Relaxed structures: Fm-3m RbCl(100) on I4/mmm Rb2CaH4(001)

1 cell of RbCl(100) on 1 of Rb2CaH4(001), with [01-1] along [010]; the film is strained by −3.8% and −3.8% in the plane and +0.7% along its normal. The learned potential PET-MAD placed the film on the substrate, for up to three pairs of terminations. DFT then relaxed up to 6 Å on each side of the interface, with the rest of the substrate held and the rest of the film rigid, and the same atoms of each slab alone.

The interface (3 Ca, 6 Cl, 12 H and 12 Rb atoms), relaxed in r2SCAN+rVV10:
33
Lattice="4.459 0 0 0 4.459 0 0 0 51.84" pbc="T T F"
H 0 4.451 6.515
Rb 2.23 2.224 6.611
H 2.227 0.002 8.824
Ca 4.458 0.001 8.807
H 0.004 2.231 8.827
Rb 2.229 2.229 10.981
H 0 0 11.104
H 2.229 2.229 13.857
Rb 0 0 13.98
H 2.229 0 16.159
H 0 2.229 16.159
Ca 2.229 2.229 16.159
Rb 0 0 18.337
H 2.229 2.229 18.461
H 0 0 21.213
Rb 2.229 2.229 21.337
H 4.458 2.227 23.504
H 2.228 4.456 23.504
Ca 4.458 4.456 23.505
Rb 2.232 2.226 25.64
H 4.457 4.451 25.816
Rb 4.452 4.442 28.792
Cl 2.223 2.213 28.881
Rb 2.251 2.21 32.14
Cl 0.021 4.44 32.128
Cl 2.238 2.192 35.431
Rb 0.009 4.422 35.431
Rb 2.238 2.192 38.73
Cl 0.009 4.422 38.73
Cl 2.245 2.2 42.044
Rb 0.016 4.429 42.034
Rb 2.236 2.196 45.318
Cl 0.006 4.426 45.317

The strained slab of Fm-3m RbCl(100) alone (6 Cl and 6 Rb atoms), relaxed in r2SCAN+rVV10:
12
Lattice="4.459 0 0 0 4.459 0 0 0 30.24" pbc="T T F"
Cl 2.236 2.21 6.885
Rb 0.008 4.439 6.889
Rb 2.233 2.189 10.162
Cl 0.004 4.42 10.158
Cl 2.236 2.185 13.469
Rb 0.007 4.415 13.469
Rb 2.236 2.185 16.767
Cl 0.007 4.415 16.767
Cl 2.243 2.193 20.081
Rb 0.014 4.422 20.072
Rb 2.234 2.189 23.355
Cl 0.004 4.42 23.354
